Relaxed crystal structures

La6NiIn2 (Fm-3m), relaxed in r2SCAN:
{"group": "Fm-3m", "cell": {"a": 10.488}, "sites": [["La", "24e", 0.2547, 0, 0], ["In", "8c", 0.25, 0.25, 0.25], ["Ni", "4a", 0, 0, 0]]}

La3Ni (Pnma), relaxed in PBEsol:
{"group": "Pnma", "cell": {"a": 7.008, "b": 9.996, "c": 6.444}, "sites": [["La", "4c", 0.0337, 0.25, 0.8542], ["La", "8d", 0.1671, 0.0655, 0.3293], ["Ni", "4c", 0.8786, 0.25, 0.4224]]}

La2Tc3Ni (R-3m), relaxed in r2SCAN:
{"group": "R-3m", "cell": {"a": 5.197, "c": 14.525}, "sites": [["La", "6c", 0, 0, 0.3753], ["Tc", "9d", 0.5, 0, 0.5], ["Ni", "3a", 0, 0, 0]]}

La2NiRh3 (R-3m), no spin, relaxed in r2SCAN:
{"group": "R-3m", "cell": {"a": 5.474, "c": 12.493}, "sites": [["La", "6c", 0, 0, 0.3717], ["Rh", "9d", 0.5, 0, 0.5], ["Ni", "3a", 0, 0, 0]]}

La8TcNi (I-4m2), relaxed in r2SCAN:
{"group": "I-4m2", "cell": {"a": 8.856, "c": 8.643}, "sites": [["La", "8i", 0.2884, 0, 0.9126], ["La", "8i", 0.207, 0, 0.3382], ["Tc", "2a", 0, 0, 0], ["Ni", "2d", 0, 0.5, 0.75]]}
